Relaxed crystal structures

Ag7CuAs4O14Cl (Cc), relaxed in r2SCAN:
{"group": "Cc", "cell": {"a": 10.271, "b": 9.021, "c": 16.554, "beta": 94.81}, "sites": [["Ag", "4a", 0, 0.0611, 0], ["Ag", "4a", 0.0631, 0.4208, 0.8123], ["Ag", "4a", 0.129, 0.2326, 0.482], ["Ag", "4a", 0.2502, 0.2601, 0.9867], ["Ag", "4a", 0.2741, 0.3868, 0.6699], ["Ag", "4a", 0.3236, 0.2618, 0.3209], ["Ag", "4a", 0.3779, 0.232, 0.8222], ["Cu", "4a", 0.2852, 0.0068, 0.157], ["As", "4a", 0.073, 0.3167, 0.1525], ["As", "4a", 0.1143, 0.0113, 0.8131], ["As", "4a", 0.4316, 0.0491, 0.4953], ["As", "4a", 0.4844, 0.3294, 0.1554], ["O", "4a", 0.0752, 0.4221, 0.0609], ["O", "4a", 0.0946, 0.1622, 0.3454], ["O", "4a", 0.0998, 0.1457, 0.8812], ["O", "4a", 0.1239, 0.1477, 0.1272], ["O", "4a", 0.1339, 0.1877, 0.621], ["O", "4a", 0.1732, 0.4068, 0.22], ["O", "4a", 0.2579, 0.0265, 0.7694], ["O", "4a", 0.3243, 0.0448, 0.0483], ["O", "4a", 0.3698, 0.2131, 0.4649], ["O", "4a", 0.3781, 0.4092, 0.087], ["O", "4a", 0.4139, 0.1776, 0.6722], ["O", "4a", 0.4353, 0.1749, 0.2012], ["O", "4a", 0.4865, 0.0603, 0.9242], ["O", "4a", 0.4886, 0.4628, 0.2354], ["Cl", "4a", 0.2933, 0.4704, 0.8896]]}

Pt3AgZn4 (I4/mmm), relaxed in r2SCAN:
{"group": "I4/mmm", "cell": {"a": 5.687, "c": 7.126}, "sites": [["Ag", "2a", 0, 0, 0], ["Pt", "2b", 0, 0, 0.5], ["Pt", "4c", 0, 0.5, 0], ["Zn", "8f", 0.25, 0.25, 0.25]]}

Pt4AgHg3 (I4/mmm), relaxed in r2SCAN:
{"group": "I4/mmm", "cell": {"a": 5.945, "c": 7.786}, "sites": [["Ag", "2a", 0, 0, 0], ["Hg", "2b", 0, 0, 0.5], ["Hg", "4c", 0, 0.5, 0], ["Pt", "8f", 0.25, 0.25, 0.25]]}

Rh3AgZn4 (Im-3m), relaxed in r2SCAN:
{"group": "Im-3m", "cell": {"a": 6.025}, "sites": [["Ag", "2a", 0, 0, 0], ["Rh", "6b", 0, 0.5, 0.5], ["Zn", "8c", 0.25, 0.25, 0.25]]}

RuRh2AgZn4 (I4/mmm), relaxed in r2SCAN:
{"group": "I4/mmm", "cell": {"a": 6.045, "c": 6.002}, "sites": [["Ag", "2a", 0, 0, 0], ["Ru", "2b", 0, 0, 0.5], ["Rh", "4c", 0, 0.5, 0], ["Zn", "8f", 0.25, 0.25, 0.25]]}

Ir3AgZn4 (Im-3m), relaxed in r2SCAN:
{"group": "Im-3m", "cell": {"a": 6.049}, "sites": [["Ag", "2a", 0, 0, 0], ["Ir", "6b", 0, 0.5, 0.5], ["Zn", "8c", 0.25, 0.25, 0.25]]}

Rh4AgZn5 (P4/m), relaxed in r2SCAN:
{"group": "P4/m", "cell": {"a": 6.702, "c": 3.041}, "sites": [["Ag", "1a", 0, 0, 0], ["Rh", "4j", 0.3879, 0.2026, 0], ["Zn", "1d", 0.5, 0.5, 0.5], ["Zn", "4k", 0.1014, 0.3194, 0.5]]}

Rh3AgZn4 (P4/mmm), relaxed in r2SCAN:
{"group": "P4/mmm", "cell": {"a": 6.008, "c": 3.044}, "sites": [["Ag", "1a", 0, 0, 0], ["Rh", "1c", 0.5, 0.5, 0], ["Rh", "2f", 0, 0.5, 0], ["Zn", "4k", 0.2602, 0.2602, 0.5]]}

Rh8IrAg3Zn12 (I4/mmm), relaxed in r2SCAN:
{"group": "I4/mmm", "cell": {"a": 6.024, "c": 18.108}, "sites": [["Ag", "2a", 0, 0, 0], ["Ag", "4e", 0, 0, 0.3329], ["Ir", "2b", 0, 0, 0.5], ["Rh", "4e", 0, 0, 0.1665], ["Rh", "4c", 0, 0.5, 0], ["Rh", "8g", 0, 0.5, 0.167], ["Zn", "8f", 0.25, 0.25, 0.25], ["Zn", "16m", 0.2499, 0.2499, 0.0836]]}

Rh8IrAg3Zn12 (I4/mmm), relaxed in PBEsol:
{"group": "I4/mmm", "cell": {"a": 5.996, "c": 18.024}, "sites": [["Ag", "2a", 0, 0, 0], ["Ag", "4e", 0, 0, 0.333], ["Ir", "2b", 0, 0, 0.5], ["Rh", "4e", 0, 0, 0.1665], ["Rh", "4c", 0, 0.5, 0], ["Rh", "8g", 0, 0.5, 0.167], ["Zn", "8f", 0.25, 0.25, 0.25], ["Zn", "16m", 0.2498, 0.2498, 0.0836]]}

Rh8IrAg3Zn12 (P4/mmm), relaxed in r2SCAN:
{"group": "P4/mmm", "cell": {"a": 6.015, "c": 9.128}, "sites": [["Ag", "1a", 0, 0, 0], ["Ag", "2g", 0, 0, 0.3334], ["Ir", "1c", 0.5, 0.5, 0], ["Rh", "2h", 0.5, 0.5, 0.3336], ["Rh", "2f", 0, 0.5, 0], ["Rh", "4i", 0, 0.5, 0.3338], ["Zn", "4k", 0.2602, 0.2602, 0.5], ["Zn", "8r", 0.2594, 0.2594, 0.1674]]}

Rh8IrAg3Zn12 (Cmmm), relaxed in r2SCAN:
{"group": "Cmmm", "cell": {"a": 12.038, "b": 6.017, "c": 9.123}, "sites": [["Ag", "2a", 0, 0, 0], ["Ag", "4k", 0, 0, 0.3343], ["Ir", "2b", 0.5, 0, 0], ["Rh", "4l", 0, 0.5, 0.3332], ["Rh", "4g", 0.2415, 0, 0], ["Rh", "8o", 0.2404, 0, 0.3334], ["Zn", "8q", 0.1309, 0.2687, 0.5], ["Zn", "16r", 0.1308, 0.267, 0.167]]}
